Relaxed surfaces of P2VO6 (C2/c)

Miller indices refer to the conventional cell with roughly a = 9.8 Å, b = 9.0 Å, c = 5.0 Å, beta = 108.5°. A slab's termination, or an adsorbate's site, needn't be the most stable one. Unless it was free, the lattice is the bulk crystal's, which may come from another functional.

A (110) slab (48 O, 16 P and 8 V atoms), relaxed in r2SCAN:
72
Lattice="4.9801 0 0 -2.0459 12.9554 0 0 0 28.746" pbc="T T F"
O 0.704 6.423 7.275
O 2.17 12.901 7.275
P 4.086 0.507 8.6
P 0.573 6.985 8.6
O 2.782 1.453 8.758
O -0.732 7.93 8.757
O 0.274 1.604 8.91
O 1.741 8.082 8.91
P 1.583 1.663 9.779
O 0.565 6.033 9.809
P 3.05 8.141 9.778
O 2.033 12.511 9.809
O 1.675 3.018 10.382
O 3.143 9.496 10.381
V 2.241 5 10.567
V -1.272 11.478 10.567
O 1.586 0.483 10.741
O 3.053 6.961 10.741
O 3.99 4.242 11.499
O 0.477 10.72 11.499
V -0.217 6.231 11.76
V 1.25 12.709 11.76
O 4.023 1.701 11.886
O 0.51 8.179 11.886
P 3.99 3.063 12.443
P 0.477 9.541 12.443
O 1.498 5.195 12.503
O 2.965 11.673 12.503
O 2.719 3.184 13.414
O -0.793 9.663 13.415
O 0.23 3.226 13.458
O 1.698 9.704 13.457
P 1.499 4.184 13.628
P 2.967 10.662 13.628
O -0.943 6.167 13.733
O 0.525 12.645 13.733
O 1.522 4.69 15.013
O 2.988 11.168 15.013
P 2.592 0.195 15.118
P -0.92 6.673 15.118
O 1.372 1.194 15.331
O 3.861 1.153 15.289
O 0.349 7.631 15.288
O 2.84 7.673 15.332
O 4.061 5.662 16.243
O 0.548 12.14 16.243
P 0.101 1.316 16.303
P 1.569 7.794 16.303
O 0.069 2.678 16.86
O 1.536 9.156 16.86
V 0.796 4.626 16.986
V 2.263 11.104 16.986
O 0.101 0.137 17.247
O 1.569 6.615 17.247
O 2.506 3.896 18.005
O -1.007 10.374 18.005
V 3.318 5.857 18.179
V -0.196 12.334 18.179
O 2.416 1.361 18.365
O -1.096 7.839 18.364
O 0.014 4.824 18.937
O 1.48 11.302 18.937
P 2.509 2.716 18.968
P -1.004 9.194 18.967
O 3.818 2.775 19.836
O 0.305 9.253 19.836
O 1.311 2.927 19.989
O 2.777 9.404 19.988
P 0.006 3.872 20.146
P 1.473 10.35 20.146
O -0.125 4.434 21.471
O 1.343 10.911 21.471

A (11-1) slab (72 O, 24 P and 12 V atoms), relaxed in r2SCAN:
108
Lattice="9.6718 0 0 1.0534 10.1082 0 0 0 27.0458" pbc="T T F"
P 1.48 1.987 7.461
P 6.843 7.041 7.461
O 3.071 1.85 7.586
O 8.433 6.904 7.586
O 7.916 3.138 7.788
O 3.607 8.193 7.788
O 0.853 0.888 8.399
O 6.216 5.942 8.399
O 5.698 0.761 8.471
O 1.389 5.815 8.471
O 1.241 3.307 8.635
O 6.604 8.361 8.636
V 4.427 2.276 8.778
O 3.506 4.327 8.84
V 9.79 7.33 8.778
O 8.868 9.381 8.84
P 1.988 4.569 9.04
P 7.35 9.623 9.04
P 7.559 3.035 9.197
P 3.25 8.09 9.197
O 6.013 3.347 9.494
O 1.703 8.402 9.494
V 9.361 0.257 9.724
V 5.052 5.311 9.724
O 8.043 1.828 10.001
O 8.323 4.295 10.036
O 3.734 6.883 10.001
O 4.014 9.349 10.036
O 3.354 1.72 10.29
O 8.716 6.774 10.29
O 1.746 4.694 10.634
O 7.108 9.748 10.634
P 2.692 0.499 10.871
P 8.054 5.553 10.871
O 1.202 0.639 11.183
O 6.564 5.694 11.183
O 4.077 4.43 11.516
O 9.44 9.484 11.516
P 2.612 4.442 11.92
P 7.975 9.496 11.92
O 3.495 0.273 12.235
O 8.857 5.327 12.235
O 6.817 3.178 12.643
O 2.508 8.233 12.643
O 2.068 3.279 12.661
O 7.431 8.333 12.661
O 6.635 0.692 12.806
O 2.326 5.746 12.806
V 5.603 4.856 12.894
V 1.294 9.91 12.894
O 8.924 1.711 12.999
O 4.615 6.765 12.999
P 7.454 1.986 13.24
P 3.145 7.04 13.24
P 3.271 0.358 13.805
P 8.634 5.412 13.806
O 1.801 0.633 14.047
O 7.164 5.687 14.047
O 4.09 1.652 14.24
V 0.813 2.542 14.152
O 9.453 6.706 14.24
V 6.176 7.596 14.152
O 4.348 4.119 14.385
O 9.271 4.219 14.403
O 9.71 9.173 14.385
O 4.962 9.274 14.403
O 7.231 2.071 14.811
O 2.922 7.125 14.811
P 3.804 2.956 15.126
P 9.167 8.01 15.126
O 2.339 2.968 15.53
O 7.701 8.022 15.53
O 9.524 1.704 15.863
O 5.214 6.759 15.863
P 8.033 1.845 16.175
P 3.724 6.899 16.175
O 4.671 2.704 16.412
O 10.033 7.758 16.412
O 7.372 0.624 16.756
O 3.062 5.678 16.756
O 2.683 0.515 17.045
O 7.765 3.103 17.01
O 8.045 5.57 17.044
O 3.456 8.157 17.01
V 1.364 2.087 17.322
V 6.727 7.141 17.322
O 10.075 4.051 17.552
O 5.766 9.105 17.552
P 8.529 4.363 17.848
P 4.219 9.417 17.849
P 4.428 2.829 18.006
P 9.791 7.883 18.006
O 2.911 3.071 18.205
O 8.273 8.125 18.205
V 6.298 0.068 18.268
V 1.989 5.122 18.268
O 5.175 4.091 18.41
O 10.537 9.145 18.41
O 0.2 1.456 18.646
O 5.027 1.583 18.575
O 5.563 6.51 18.647
O 0.718 6.637 18.575
O 8.172 4.26 19.257
O 3.862 9.314 19.257
O 7.655 0.494 19.459
O 3.345 5.548 19.459
P 9.245 0.356 19.585
P 4.936 5.411 19.585

A (31-1) slab (96 O, 32 P and 16 V atoms), relaxed in r2SCAN:
144
Lattice="10.163 0 0 4.2796 14.1029 0 0 0 26.2463" pbc="T T F"
O 2.314 1.062 7.353
O 4.454 8.114 7.352
O 5.101 0.701 7.816
O 7.241 7.752 7.816
O 3.974 4.071 8.001
P 10.224 6.625 7.975
O 6.112 11.123 8
P 12.363 13.677 7.975
V 3.896 2.264 8.052
V 6.036 9.315 8.051
P 1.804 0.899 8.767
O 8.105 1.323 8.821
O 10.571 1.721 8.821
O 11.29 5.916 8.757
O 8.84 6.109 8.825
P 3.944 7.951 8.767
O 10.245 8.374 8.821
O 12.71 8.772 8.821
O 13.429 12.967 8.757
O 10.98 13.161 8.824
P 7.405 6.711 8.888
P 9.544 13.762 8.888
O 6.403 5.604 8.95
O 8.543 12.655 8.95
O 3.687 6.587 9.391
O 5.826 13.638 9.391
V 4.72 4.735 9.523
V 6.859 11.786 9.522
O 2.846 1.675 9.577
O 5.381 2.76 9.592
O 4.986 8.727 9.577
O 7.521 9.811 9.592
P 9.268 1.718 9.707
P 11.407 8.77 9.707
O 9.117 3.226 10.154
O 11.257 10.277 10.154
O 5.232 0.377 10.335
O 7.372 7.428 10.335
V 2.033 5.866 10.604
V 4.173 12.917 10.603
O 3.115 4.064 10.712
O 5.255 11.116 10.712
P 5.506 1.862 10.805
P 7.645 8.913 10.804
O 9.471 0.82 10.896
O 11.61 7.871 10.896
O 5.562 4.846 11.549
O 10.55 4.875 11.469
O 7.701 11.898 11.549
O 12.689 11.926 11.47
O 6.775 1.934 11.557
P 9.352 4.021 11.556
O 8.06 4.94 11.619
O 8.915 8.985 11.557
P 11.492 11.073 11.556
O 10.2 11.991 11.619
O 4.31 2.143 11.827
P 2.991 3.03 11.823
O 6.45 9.194 11.826
P 5.13 10.081 11.822
O 1.774 2.21 11.93
O 3.914 9.261 11.93
P 6.702 4.997 12.48
P 8.842 12.049 12.48
O 3.022 6.211 12.588
O 5.162 13.262 12.588
O 9.28 3.012 12.674
O 11.42 10.064 12.675
V 10.346 1.17 12.773
V 12.486 8.221 12.773
O 6.706 6.484 13.024
O 8.846 13.536 13.024
O 3.156 3.789 13.223
O 5.296 10.841 13.223
V 7.539 2.052 13.474
V 9.679 9.103 13.474
O 8.606 0.21 13.572
O 10.746 7.261 13.572
O 6.84 4.062 13.658
O 8.98 11.114 13.658
P 3.16 5.276 13.766
P 5.3 12.327 13.766
O 5.948 1.012 14.316
O 8.088 8.064 14.316
P 4.732 0.192 14.424
O 3.413 1.079 14.42
P 6.872 7.243 14.424
O 5.552 8.13 14.42
O 1.802 5.333 14.627
O 3.942 12.385 14.627
O 0.948 1.288 14.69
O 4.301 5.427 14.698
P 10.673 6.252 14.69
O 3.088 8.339 14.69
O 6.44 12.478 14.697
P 12.813 13.303 14.69
O 9.476 5.398 14.777
O 11.615 12.45 14.777
P 2.217 1.36 15.442
O 8.415 2.402 15.35
P 4.357 8.411 15.442
O 10.555 9.453 15.35
O 6.748 6.209 15.534
O 8.887 13.26 15.534
V 7.829 4.407 15.643
V 9.969 11.459 15.643
O 2.49 2.845 15.911
O 4.63 9.896 15.911
O 10.908 7.048 16.093
O 13.048 14.099 16.093
P 8.618 1.503 16.54
P 10.758 8.555 16.54
O 2.342 0.462 16.654
O 4.876 1.546 16.669
V 5.143 5.538 16.724
O 4.481 7.513 16.654
O 7.016 8.598 16.669
V 7.283 12.59 16.724
O 6.176 3.686 16.856
O 8.316 10.738 16.856
O 3.459 4.669 17.296
O 5.599 11.721 17.296
O 7.315 1.501 17.425
O 9.781 1.899 17.426
P 2.458 3.563 17.359
O 11.185 4.164 17.422
O 9.455 8.552 17.425
O 11.921 8.95 17.426
P 4.598 10.614 17.358
O 13.325 11.215 17.422
P 5.918 2.322 17.48
O 8.736 4.357 17.489
P 8.058 9.374 17.479
O 10.876 11.409 17.489
V 3.826 0.958 18.195
O 5.889 6.202 18.246
V 5.966 8.009 18.195
O 8.03 13.253 18.246
P 9.802 3.648 18.272
P 11.942 10.699 18.271
O 2.621 2.521 18.43
O 4.761 9.572 18.43
O 5.408 2.159 18.894
O 7.548 9.211 18.894

A (110) slab (48 O, 16 P and 8 V atoms), relaxed in r2SCAN:
72
Lattice="4.9801 0 0 -2.0459 12.9554 0 0 0 26.78" pbc="T T F"
O 2.071 5.163 7.204
O -1.442 11.641 7.204
O 1.858 2.609 7.512
O 3.325 9.086 7.512
V 1.334 0.605 7.71
V 2.801 7.082 7.71
P 2.006 3.975 8.102
P -1.507 10.453 8.103
O -0.522 6.087 8.281
O 0.945 12.565 8.281
O 3.305 3.951 9.051
O -0.208 10.429 9.051
O 0.812 4.136 9.17
O 2.279 10.613 9.17
P -0.499 5.027 9.339
P 0.968 11.504 9.339
O 0.491 0.592 9.543
O 1.958 7.07 9.543
O -0.579 5.434 10.762
O 0.888 11.912 10.762
P 0.55 1.062 10.945
P 2.017 7.54 10.945
O 1.836 1.999 11.093
O 3.303 8.477 11.093
O 4.323 2.073 11.168
O 0.81 8.551 11.168
O 0.544 0.031 12.041
O 2.011 6.509 12.041
P 3.042 2.145 12.126
P -0.471 8.623 12.126
O 3.001 3.491 12.73
V 3.73 5.449 12.733
O -0.512 9.968 12.73
V 0.217 11.927 12.733
O 3.045 0.945 13.036
O -0.468 7.422 13.036
O 0.468 4.694 13.744
O 1.935 11.172 13.744
V 4.763 0.189 14.047
O 0.512 2.148 14.05
V 1.25 6.667 14.047
O 1.979 8.625 14.05
P 0.471 3.493 14.654
O 2.969 5.607 14.739
P 1.938 9.971 14.654
O -0.544 12.085 14.739
O 4.17 3.565 15.612
O 0.657 10.043 15.612
O 1.677 3.639 15.687
O 3.144 10.117 15.687
P 2.963 4.577 15.835
P -0.55 11.054 15.835
O 4.092 0.205 16.018
O 0.579 6.682 16.018
O 3.022 5.047 17.237
O -0.491 11.524 17.237
P 4.012 0.612 17.441
P 0.499 7.089 17.441
O 2.701 1.503 17.61
O -0.812 7.98 17.61
O 0.208 1.688 17.729
O 1.676 8.165 17.729
O 0.522 6.029 18.499
O 1.989 12.507 18.499
P 1.507 1.663 18.678
P 2.974 8.141 18.677
V 2.179 5.034 19.07
V -1.334 11.511 19.07
O 1.655 3.03 19.268
O 3.123 9.507 19.268
O 1.442 0.475 19.576
O 2.909 6.953 19.576

A (11-1) slab (72 O, 24 P and 12 V atoms), relaxed in r2SCAN:
108
Lattice="9.6718 0 0 1.0534 10.1082 0 0 0 29.048" pbc="T T F"
O 2.015 4.68 7.256
O 7.377 9.734 7.256
O 4.094 4.099 8.629
P 2.545 4.309 8.553
O 9.457 9.153 8.629
P 7.908 9.363 8.553
O 1.858 3.172 9.331
O 7.221 8.225 9.331
O 6.717 3.034 9.452
O 2.408 8.088 9.452
O 6.586 0.514 9.658
O 2.277 5.569 9.658
O 8.84 1.551 9.797
V 5.467 4.598 9.782
O 4.53 6.605 9.797
V 1.158 9.652 9.782
P 7.34 1.803 10.022
P 3.031 6.858 10.022
P 3.278 0.308 10.069
P 8.641 5.362 10.069
O 1.683 0.611 10.494
O 7.046 5.665 10.494
V 0.736 2.551 10.747
V 6.098 7.605 10.747
O 9.146 4.118 10.874
O 4.837 9.172 10.874
O 4.055 1.564 11.09
O 9.418 6.618 11.09
O 4.427 4.068 11.312
O 9.79 9.122 11.312
O 7.104 1.933 11.615
O 2.795 6.988 11.615
P 3.775 2.832 11.888
P 9.137 7.887 11.888
O 2.283 2.989 12.19
O 7.645 8.043 12.19
O 9.434 1.694 12.508
O 5.125 6.749 12.508
P 7.966 1.711 12.909
P 3.657 6.766 12.909
O 4.573 2.645 13.268
O 9.935 7.699 13.268
O 2.517 0.471 13.622
O 7.88 5.526 13.623
O 7.421 0.571 13.683
O 3.112 5.625 13.683
O 7.686 3.041 13.754
O 3.377 8.095 13.754
V 1.305 2.147 13.875
V 6.667 7.201 13.875
O 9.98 4.05 13.988
O 5.67 9.104 13.988
P 8.505 4.325 14.22
P 4.196 9.38 14.22
P 4.327 2.706 14.828
P 9.69 7.76 14.828
O 2.853 2.981 15.06
O 8.215 8.035 15.06
V 1.856 4.885 15.173
V 7.218 9.939 15.173
O 5.146 3.99 15.294
O 10.509 9.044 15.294
O 9.72 1.407 15.365
O 4.953 1.506 15.426
O 5.411 6.461 15.365
O 10.315 6.56 15.425
O 8.26 4.386 15.78
O 3.95 9.441 15.78
P 9.175 0.266 16.139
P 4.866 5.32 16.139
O 7.707 0.283 16.54
O 3.398 5.337 16.54
O 0.878 4.042 16.858
O 6.24 9.096 16.858
P 9.058 4.199 17.16
P 4.748 9.253 17.16
O 0.365 0.044 17.433
O 5.728 5.098 17.433
O 8.405 2.963 17.736
O 4.096 8.017 17.736
O 3.414 0.413 17.958
O 8.777 5.467 17.958
O 3.686 2.914 18.174
O 9.048 7.968 18.174
V 2.424 4.481 18.301
V 7.787 9.535 18.301
O 5.786 1.366 18.554
O 1.477 6.421 18.554
P 0.129 0.174 19.026
P 4.191 1.669 18.979
P 5.492 5.228 19.026
P 9.554 6.724 18.979
O 8.302 0.427 19.251
V 7.365 2.434 19.266
O 3.993 5.481 19.251
V 3.056 7.488 19.266
O 0.883 1.463 19.39
O 6.246 6.517 19.39
O 6.115 3.997 19.596
O 1.806 9.052 19.596
O 1.302 3.86 19.717
O 6.665 8.914 19.717
O 8.738 2.933 20.419
O 4.429 7.987 20.419
P 0.615 2.723 20.495
P 5.978 7.777 20.495
O 1.145 2.351 21.792
O 6.508 7.405 21.792

A (111) slab (72 O, 24 P and 12 V atoms), relaxed in r2SCAN:
108
Lattice="10.163 0 0 3.8783 11.7028 0 0 0 27.9105" pbc="T T F"
O 2.099 0.536 7.26
O 9.12 6.387 7.259
P 2.275 0.534 8.692
P 9.296 6.385 8.692
O 10.044 4.957 9.15
O 6.901 10.809 9.15
O 3.226 1.627 9.354
O 10.247 7.478 9.354
O 4.021 4.375 9.555
O 11.041 10.226 9.555
O 1.101 0.681 9.696
O 8.122 6.531 9.696
O 5.861 0.824 9.907
V 4.821 2.628 9.929
O 2.719 6.675 9.907
V 11.842 8.479 9.929
P 4.009 5.832 10.192
P 11.029 11.683 10.192
P 10.184 4.448 10.61
P 7.041 10.3 10.61
O 6.391 3.559 10.738
O 3.248 9.411 10.739
O 1.176 3.537 10.791
O 8.196 9.388 10.791
O 8.871 3.537 10.864
O 5.729 9.388 10.864
V 2.085 1.701 11.042
V 9.106 7.552 11.042
O 10.079 5.665 11.54
O 6.936 11.516 11.54
O 3.77 2.711 11.722
P 7.534 3.623 11.675
O 10.791 8.562 11.722
P 4.391 9.475 11.675
O 3.528 5.252 11.925
O 10.549 11.103 11.925
O 7.533 2.289 12.544
O 4.391 8.141 12.545
O 7.61 4.807 12.623
O 4.467 10.659 12.624
P 3.805 3.951 12.655
P 10.826 9.802 12.655
O 1.404 1.661 12.98
O 8.424 7.512 12.979
O 5.022 3.94 13.521
V 9.379 5.636 13.489
O 12.043 9.791 13.521
V 6.237 11.488 13.489
O 10.203 3.735 13.658
O 2.556 3.773 13.661
O 7.061 9.586 13.657
O 9.577 9.623 13.661
P 1.259 2.916 13.849
P 8.28 8.767 13.849
P 7.601 1.842 14.062
P 4.459 7.694 14.062
O 6.304 0.985 14.249
O 3.161 6.837 14.249
O 8.819 1.023 14.253
O 5.677 6.874 14.254
O 3.838 0.818 14.39
V 6.502 4.973 14.421
O 10.858 6.67 14.39
V 13.522 10.824 14.421
O 7.456 3.097 14.931
O 4.314 8.949 14.931
P 5.055 0.807 15.256
O 8.271 5.802 15.287
P 12.075 6.659 15.256
O 5.128 11.654 15.287
O 1.327 2.469 15.366
O 8.347 8.32 15.366
O 2.189 5.357 15.985
O 9.21 11.208 15.986
P 1.326 1.135 16.236
O 5.09 2.047 16.188
P 8.347 6.986 16.236
O 12.11 7.899 16.188
O 5.802 4.944 16.37
O 12.822 10.796 16.37
V 6.775 3.057 16.869
V 3.633 8.908 16.869
O 10.151 1.221 17.046
O 7.009 7.072 17.047
O 7.684 1.221 17.119
O 4.542 7.072 17.119
O 2.469 1.199 17.172
O 9.49 7.05 17.172
P 8.839 0.31 17.3
P 5.697 6.161 17.3
P 1.709 4.777 17.718
P 8.729 10.629 17.718
V 4.038 2.13 17.982
O 2.999 3.934 18.003
V 11.059 7.982 17.982
O 10.019 9.785 18.003
O 7.759 4.077 18.214
O 4.616 9.93 18.214
O 4.839 0.383 18.356
O 11.86 6.235 18.356
O 5.633 3.131 18.557
O 12.654 8.983 18.557
O 5.837 5.652 18.761
O 12.857 11.503 18.761
P 6.585 4.224 19.219
P 3.442 10.076 19.219
O 6.761 4.222 20.651
O 3.618 10.074 20.651

A (101) slab (72 O, 24 P and 12 V atoms), relaxed in r2SCAN with the first 56 atoms held:
108
Lattice="8.8591 0 0 0 12.3287 0 0 0 29.0833" pbc="T T F"
V 7.985 0.34 11.678
V 5.304 6.504 11.678
O 0.683 1.792 11.885
O 3.747 7.957 11.885
O 6.593 1.861 12.024
O 6.696 8.025 12.024
O 0.023 4.208 12.257
O 4.407 10.372 12.257
P 5.24 2.302 12.415
P 8.049 8.466 12.415
P 0.81 2.944 12.849
P 3.619 9.108 12.849
O 4.452 1.038 13.008
O 8.837 7.202 13.008
O 2.163 3.385 13.241
O 2.267 9.549 13.241
O 5.113 3.453 13.38
O 8.176 9.618 13.38
V 3.555 4.906 13.587
V 0.875 11.07 13.587
O 8.176 0.194 13.794
O 5.113 6.358 13.794
O 2.267 0.263 13.933
O 2.163 6.427 13.933
O 8.837 2.609 14.166
O 4.452 8.774 14.166
P 3.619 0.703 14.325
P 0.81 6.868 14.325
P 8.049 1.345 14.759
P 5.24 7.51 14.759
O 0.023 5.604 14.917
O 4.407 11.768 14.917
O 6.696 1.786 15.151
O 6.593 7.95 15.151
O 3.747 1.855 15.289
O 0.683 8.019 15.289
V 5.304 3.307 15.496
V 7.985 9.472 15.496
O 3.747 4.76 15.704
O 0.683 10.924 15.704
O 6.696 4.828 15.842
O 6.593 10.993 15.842
O 0.023 1.011 16.076
O 4.407 7.175 16.076
P 8.049 5.269 16.234
P 5.24 11.434 16.234
P 3.619 5.911 16.668
P 0.81 12.075 16.668
O 8.837 4.005 16.826
O 4.452 10.169 16.826
O 2.163 0.188 17.06
O 2.267 6.352 17.06
O 5.113 0.256 17.198
O 8.176 6.421 17.198
V 3.555 1.709 17.406
V 0.875 7.873 17.406
O 5.172 5.972 7.368
O 8.117 12.136 7.368
P 4.5 6.104 8.64
P 8.789 12.268 8.64
O 1.265 0.732 8.775
O 3.164 6.896 8.775
O 4.309 4.548 9.244
O 0.121 10.713 9.244
O 8.035 0.742 9.796
O 5.253 6.907 9.796
V 0.708 2.237 9.879
O 8.217 3.569 9.943
V 3.721 8.401 9.879
O 5.072 9.733 9.943
O 2.264 3.442 10.166
O 2.165 9.606 10.166
P 3.612 3.986 10.514
P 0.818 10.15 10.514
P 8.111 4.873 10.845
P 5.177 11.037 10.845
O 4.45 2.734 11.083
O 8.838 8.899 11.083
O 6.632 5.099 11.393
O 6.657 11.264 11.393
O 3.683 5.12 11.539
O 0.746 11.284 11.539
O 5.176 3.093 17.544
O 8.113 9.258 17.544
O 2.227 3.114 17.689
O 2.202 9.278 17.689
O 4.409 5.479 18
O 0.02 11.644 18
P 0.748 3.34 18.238
P 3.682 9.504 18.238
P 5.248 4.228 18.568
P 8.041 10.393 18.568
O 6.595 4.772 18.916
O 6.693 10.936 18.916
O 0.643 4.644 19.14
O 3.787 10.808 19.14
V 8.152 5.976 19.204
V 5.137 12.14 19.204
O 3.606 1.308 19.289
O 0.823 7.472 19.289
O 4.551 3.666 19.839
O 8.737 9.83 19.839
O 5.699 1.318 20.304
O 7.59 7.483 20.304
P 4.363 2.11 20.443
P 0.067 8.274 20.443
O 3.696 2.242 21.717
O 0.734 8.406 21.717

A (100) slab (48 O, 16 P and 8 V atoms), relaxed in r2SCAN:
72
Lattice="4.9801 0 0 0 8.8591 0 0 0 35.4157" pbc="T T F"
O 0.302 0.299 7.375
O 2.793 8.57 7.374
O 2.064 2.163 7.478
O 4.554 6.706 7.469
P 1.721 0.819 7.896
P 4.212 8.048 7.893
O 1.661 0.6 9.443
O 4.151 8.261 9.44
V 3.308 0.823 10.652
V 0.817 8.036 10.651
O 0.062 0.693 11.895
O 2.551 8.166 11.894
O 2.619 2.267 11.998
O 1.355 4.416 11.98
O 3.845 4.442 11.98
O 0.129 6.591 11.997
P 2.601 3.625 12.574
P 0.111 5.234 12.574
P 0.059 0.812 13.398
P 2.549 8.047 13.398
O 3.779 0.012 13.982
O 0.064 2.165 13.983
O 2.555 6.694 13.983
O 1.289 8.846 13.983
O 2.602 3.756 14.078
O 0.112 5.103 14.077
V 4.309 3.563 15.34
V 1.819 5.296 15.34
O 1.044 3.742 16.589
O 3.534 5.117 16.589
O 4.895 0.028 16.738
O 3.603 2.164 16.731
O 1.113 6.696 16.731
O 2.405 8.832 16.738
P 3.626 0.812 17.325
P 1.136 8.047 17.325
P 1.045 3.617 18.091
P 3.535 5.241 18.091
O 1.068 2.266 18.684
O 4.756 4.401 18.677
O 2.266 4.457 18.677
O 3.558 6.593 18.685
O 3.626 0.687 18.827
O 1.136 8.172 18.827
V 0.362 0.866 20.075
V 2.852 7.993 20.075
O 2.069 0.674 21.338
O 4.558 8.186 21.338
O 4.606 2.265 21.433
O 0.891 4.418 21.433
O 3.381 4.442 21.433
O 2.115 6.595 21.433
P 4.612 3.618 22.018
P 2.122 5.242 22.018
P 2.07 0.805 22.841
P 4.56 8.055 22.841
O 3.316 0.013 23.435
O 2.051 2.163 23.417
O 4.542 6.697 23.418
O 0.826 8.847 23.435
O 4.609 3.737 23.521
O 2.119 5.123 23.521
V 1.363 3.606 24.764
V 3.854 5.253 24.764
O 3.01 3.83 25.973
O 0.52 5.028 25.975
P 2.949 3.61 27.519
P 0.459 5.241 27.523
O 2.606 2.266 27.938
O 0.116 6.583 27.947
O 4.368 4.13 28.041
O 1.878 4.718 28.042

A (010) slab (48 O, 16 P and 8 V atoms), relaxed in r2SCAN:
72
Lattice="4.9801 0 0 -2.0459 9.453 0 0 0 32.1748" pbc="T T F"
O 1.948 3.232 7.199
O 3.476 6.221 7.199
P 2.044 2.748 8.556
P 3.381 6.705 8.556
V 3.735 0 8.782
O 2.065 1.227 8.805
O -1.621 8.226 8.805
O 3.361 3.329 9.314
O 2.064 6.124 9.314
O 0.883 3.338 9.521
O -0.439 6.115 9.521
O 4.558 1.281 10.113
O 0.866 8.172 10.113
P -0.436 2.805 10.216
P 0.88 6.648 10.216
V 1.245 0 10.343
O -0.518 3.367 11.58
O 0.962 6.086 11.58
O 1.976 1.362 11.73
O -1.532 8.091 11.73
V 0.222 4.726 12.985
P 1.941 1.97 13.074
P -1.497 7.482 13.074
O 1.936 3.473 13.187
O 3.489 5.98 13.187
O 0.667 1.387 13.853
O 3.159 1.389 13.92
O -0.223 8.066 13.853
O 2.266 8.064 13.92
O -0.551 3.483 14.552
O 0.995 5.97 14.552
P 4.43 1.982 14.693
V 2.712 4.726 14.741
P 0.994 7.471 14.693
O 4.453 1.398 16.048
O 0.971 8.055 16.048
O 1.994 3.328 16.126
O 3.431 6.125 16.126
V 3.735 0 17.434
P 2.017 2.744 17.482
P 3.407 6.709 17.482
O 2.018 1.244 17.623
O -1.574 8.209 17.623
O 0.8 3.339 18.322
O 3.289 3.338 18.254
O -0.356 6.114 18.322
O 2.136 6.115 18.254
O 4.512 1.254 18.988
O 0.913 8.199 18.988
P -0.474 2.756 19.101
P 0.918 6.697 19.101
V 1.245 0 19.19
O -0.509 3.364 20.445
O 0.953 6.089 20.445
O 1.985 1.36 20.595
O -1.541 8.093 20.595
V 0.222 4.726 21.832
P 1.903 1.922 21.959
P -1.459 7.531 21.959
O 1.889 3.446 22.061
O 3.536 6.007 22.061
O 0.584 1.389 22.654
O -0.14 8.064 22.654
O 3.086 1.398 22.861
O 2.338 8.055 22.861
O -0.598 3.5 23.37
V 2.712 4.726 23.393
O 1.042 5.953 23.37
P 4.404 1.979 23.619
P 1.021 7.474 23.619
O 4.499 1.494 24.975
O 0.925 7.959 24.975
